Relaxed structures: Hg0.625Zn0.375S0.125Te0.875/Cd0.875Mg0.125Se0.375Te0.625 on CdTe(001)

Each layer is strained to the substrate's lattice, and an alloy is one quasirandom cell.

Bulk Hg0.625Zn0.375S0.125Te0.875, strained in its (001) plane (10 Hg, 2 S, 14 Te and 6 Zn atoms), relaxed in r2SCAN+rVV10:
32
Lattice="9.232 0 0 0 9.232 0 0 0 11.8373" pbc="T T T"
Hg 0.176 4.673 0.486
Zn 4.538 9.197 0.692
Zn 4.589 4.701 0.949
Hg 0.087 9.183 1.14
S 6.742 4.661 1.878
S 2.501 4.773 2.078
Te 6.74 9.223 2.191
Te 2.525 9.144 2.409
Hg 6.797 2.602 3.354
Zn 2.398 6.671 3.437
Hg 6.855 6.656 3.522
Hg 2.36 2.714 3.665
Te 0.126 6.809 4.881
Te 9.158 2.35 4.993
Te 4.494 6.757 5.072
Te 4.661 2.375 5.203
Hg 0.076 9.152 6.503
Hg 4.58 9.127 6.563
Hg 0.046 4.62 6.666
Hg 4.607 4.62 6.911
Te 6.944 9.109 8.156
Te 2.31 0.014 8.279
Te 6.991 4.712 8.342
Te 2.258 4.607 8.423
Hg 6.82 2.233 9.75
Zn 2.328 6.961 9.7
Zn 6.853 6.957 9.718
Zn 2.326 2.281 9.756
Te 9.219 7.07 11.033
Te 0.089 2.195 11.181
Te 4.586 6.916 11.15
Te 4.466 2.346 11.315

A superlattice of the two layers (20 Cd, 15 Hg, 4 Mg, 4 S, 11 Se, 33 Te and 9 Zn atoms), relaxed in r2SCAN:
96
Lattice="9.232 0 0 0 9.232 0 0 0 36.0994" pbc="T T T"
Hg 0.276 4.56 0.295
Zn 4.559 0.106 0.552
Hg 0.07 0.094 0.949
Zn 4.585 4.55 0.883
S 6.737 4.584 1.795
S 2.492 4.688 2.004
Te 6.76 0.048 2.055
Te 2.504 9.179 2.223
Zn 2.392 6.669 3.307
Hg 6.863 6.662 3.317
Hg 6.845 2.6 3.382
Hg 2.357 2.586 3.604
Te 0.12 6.831 4.778
Te 4.508 6.823 4.935
Te 9.176 2.353 5.016
Te 4.663 2.362 5.171
Hg 0.043 9.122 6.505
Hg 0.078 4.688 6.63
Hg 4.616 9.124 6.587
Hg 4.578 4.687 6.773
Te 6.953 9.114 8.227
Te 2.314 0.002 8.273
Te 6.963 4.748 8.253
Te 2.29 4.619 8.391
Zn 2.334 6.963 9.712
Zn 2.329 2.276 9.756
Hg 6.804 2.339 9.753
Zn 6.841 6.914 9.752
Te 9.228 6.965 11.06
Te 0.092 2.298 11.192
Te 4.58 6.895 11.204
Te 4.457 2.363 11.356
Hg 0.668 4.687 12.481
Zn 4.587 9.198 12.567
Hg 0.034 9.193 12.848
Zn 4.582 4.708 12.911
S 6.689 4.682 13.86
Te 6.754 9.217 14.091
S 2.577 4.74 14.202
Te 2.478 9.085 14.185
Hg 6.76 2.594 15.264
Zn 2.401 6.731 15.494
Hg 6.791 6.654 15.508
Hg 2.377 2.379 15.661
Te 9.131 2.357 16.928
Te 0.092 6.853 16.89
Te 4.679 2.345 17.218
Te 4.479 6.874 17.169
Cd 9.225 9.218 18.499
Cd 0.093 4.611 18.612
Mg 4.601 9.218 18.715
Mg 4.462 4.614 18.776
Se 2.297 0.042 19.969
Se 6.912 0.028 19.973
Se 2.289 4.567 20.147
Te 6.918 4.597 20.127
Cd 2.282 6.974 21.388
Cd 6.933 7.071 21.513
Cd 2.28 2.245 21.555
Cd 6.929 2.175 21.622
Se 0.017 2.25 23.033
Se 4.578 2.251 23.004
Te 4.568 6.974 23.046
Te 0.032 6.976 23.077
Cd 0.001 4.505 24.502
Cd 4.595 4.504 24.479
Cd 4.509 0.109 24.622
Cd 0.09 0.109 24.651
Te 2.306 4.589 26.15
Te 6.907 4.592 26.129
Se 2.309 0.033 26.154
Te 6.907 0.034 26.156
Cd 2.323 2.207 27.711
Cd 2.318 7.033 27.666
Cd 6.894 2.322 27.817
Cd 6.893 6.924 27.768
Te 0.027 2.271 29.359
Te 4.573 2.266 29.415
Te 0.023 6.967 29.36
Te 4.573 6.971 29.408
Cd 0.112 4.609 30.934
Mg 4.459 4.609 30.908
Mg 4.625 0.017 31.068
Cd 9.213 0.017 31.063
Se 2.368 0.045 32.388
Se 6.861 0.06 32.444
Se 2.358 4.572 32.402
Te 6.87 4.561 32.354
Cd 2.391 6.932 33.721
Cd 6.823 6.978 33.812
Cd 2.387 2.294 33.902
Cd 6.835 2.268 34.041
Se 0.044 2.232 35.277
Te 0.02 7.029 35.262
Se 4.557 2.349 35.513
Te 4.577 6.908 35.483
